Relaxed surfaces of MgBe3Se4 (I-42m)

Miller indices refer to the conventional cell with roughly a = 5.3 Å, c = 10.6 Å. A slab's termination, or an adsorbate's site, needn't be the most stable one. Unless it was free, the lattice is the bulk crystal's, which may come from another functional.

A (102) slab (18 Be, 6 Mg and 24 Se atoms), relaxed in r2SCAN+rVV10:
48
Lattice="5.3686 0 0 0 15.0921 0 0 0 24.0521" pbc="T T F"
Se 1.707 7.524 7.003
Se 1.142 3.958 7.172
Se 1.27 14.768 7.246
Se 1.324 11.171 7.357
Mg 2.402 1.853 7.595
Be 2.411 5.616 7.74
Be 2.444 9.39 7.788
Be 2.375 13.01 7.82
Mg 0.103 7.477 8.966
Be 0.089 3.681 9.129
Se 4.173 13.103 9.062
Be 0.081 14.972 9.118
Se 4.007 5.435 9.225
Be 0.036 11.216 9.187
Se 4.232 1.769 9.293
Se 3.978 9.485 9.284
Se 1.547 3.667 10.895
Se 1.277 0.031 11.057
Be 2.769 1.754 11.078
Be 2.739 5.569 11.085
Se 1.465 7.413 11.144
Se 1.27 11.05 11.112
Mg 2.748 13.086 11.15
Be 2.716 9.299 11.166
Mg 0.063 3.638 12.903
Se 3.954 5.673 12.94
Be 0.032 7.425 12.886
Se 4.15 9.31 12.908
Se 3.961 1.6 12.995
Be 0.055 11.155 12.967
Be 0.085 14.97 12.974
Se 4.232 13.057 13.157
Se 1.294 7.239 14.768
Se 1.323 11.289 14.827
Se 1.548 14.955 14.759
Be 2.765 1.752 14.934
Be 2.72 5.507 14.865
Be 2.773 13.042 14.923
Se 1.489 3.62 14.99
Mg 2.787 9.247 15.086
Be 5.06 3.714 16.232
Be 5.128 7.333 16.264
Be 5.095 11.108 16.312
Mg 5.087 14.871 16.457
Se 4.008 5.553 16.695
Se 3.954 1.955 16.806
Se 3.826 12.766 16.88
Se 4.391 9.2 17.049

A (110) slab (9 Be, 3 Mg and 12 Se atoms), relaxed in r2SCAN+rVV10 with the first 8 atoms held:
24
Lattice="6.5217 0 0 -2.1024 6.1735 0 0 0 23.978" pbc="T T F"
Se 3.364 2.26 10.956
Be 3.261 0 11.124
Be -1.051 3.087 11.124
Se -0.948 5.347 11.291
Be 0 0 13.022
Se -0.147 2.233 13.022
Mg 2.21 3.087 13.022
Se 2.258 5.593 13.022
Se -0.878 5.297 7.006
Se 3.309 2.3 7.327
Be 2.997 0.147 7.763
Be 5.246 3.289 7.763
Mg -2.035 6.126 9.106
Be 2.24 3.065 9.152
Se 0.071 2.463 9.266
Se 2.11 5.312 9.266
Se -0.931 5.335 14.74
Be -1.039 3.077 14.954
Be 1.171 6.165 14.954
Se 3.348 2.272 15.149
Be 1.887 3.318 16.374
Mg 6.326 0.14 16.558
Se -0.04 2.576 16.881
Se 1.967 5.381 16.881

A (103) slab (24 Be, 8 Mg and 32 Se atoms), relaxed in r2SCAN+rVV10 with the first 22 atoms held:
64
Lattice="10.0087 0 0 2.8796 10.3438 0 0 0 26.1305" pbc="T T F"
Se 1.401 0.88 11.076
Se 2.841 6.052 11.076
Be 4.25 4.39 11.589
Be 5.689 9.562 11.589
Se 6.314 5.085 12.102
Se 7.754 10.257 12.102
Be 7.814 3.397 12.327
Be 9.254 8.569 12.327
Se 9.843 4.349 12.683
Se 11.283 9.521 12.683
Mg 1.37 2.405 13.065
Mg 2.81 7.577 13.065
Se 3.689 3.276 13.447
Se 5.129 8.447 13.447
Be 4.934 1.413 13.803
Be 6.374 6.585 13.803
Se 7.091 2.083 14.029
Se 8.53 7.254 14.029
Be 8.499 0.42 14.542
Be 9.939 5.592 14.542
Se 0.555 1.116 15.054
Se 1.995 6.287 15.054
Se 2.414 0.823 7.441
Se 3.74 6.334 7.468
Mg 4.085 8.953 7.535
Se 7.135 4.742 7.974
Se 8.686 9.937 8.025
Be 4.988 4.717 8.288
Be 6.604 9.786 8.419
Se 10.653 3.983 8.948
Be 8.57 3.499 9.026
Be 9.978 8.618 9.064
Se 12.077 9.129 9.109
Be 1.979 2.193 9.267
Be 3.352 7.26 9.386
Se 4.099 3.183 9.656
Se 5.629 8.291 9.767
Mg 5.675 1.22 10.008
Mg 7.15 6.27 9.984
Se 8 2.049 10.526
Se 9.441 7.177 10.54
Be 10.729 5.278 10.767
Be 9.3 0.224 10.87
Be 3.401 4.522 15.338
Be 4.896 9.794 15.262
Se 4.055 0.351 15.61
Se 5.508 5.508 15.593
Mg 7.062 3.602 16.12
Mg 8.436 8.729 16.139
Se 10.718 9.753 16.391
Se 9.42 4.488 16.452
Be 10.697 2.545 16.856
Be 2.444 7.258 16.885
Be 4.265 1.947 17.056
Be 5.902 6.951 17.129
Se 4.326 8.472 17.077
Se 2.737 3.413 17.152
Be 7.764 1.171 17.72
Be 9.522 6.229 17.83
Se 6.071 2.375 18.119
Se 7.709 7.383 18.175
Mg 12.373 9.443 18.442
Se 9.641 1.616 18.676
Se 11.403 6.963 18.701
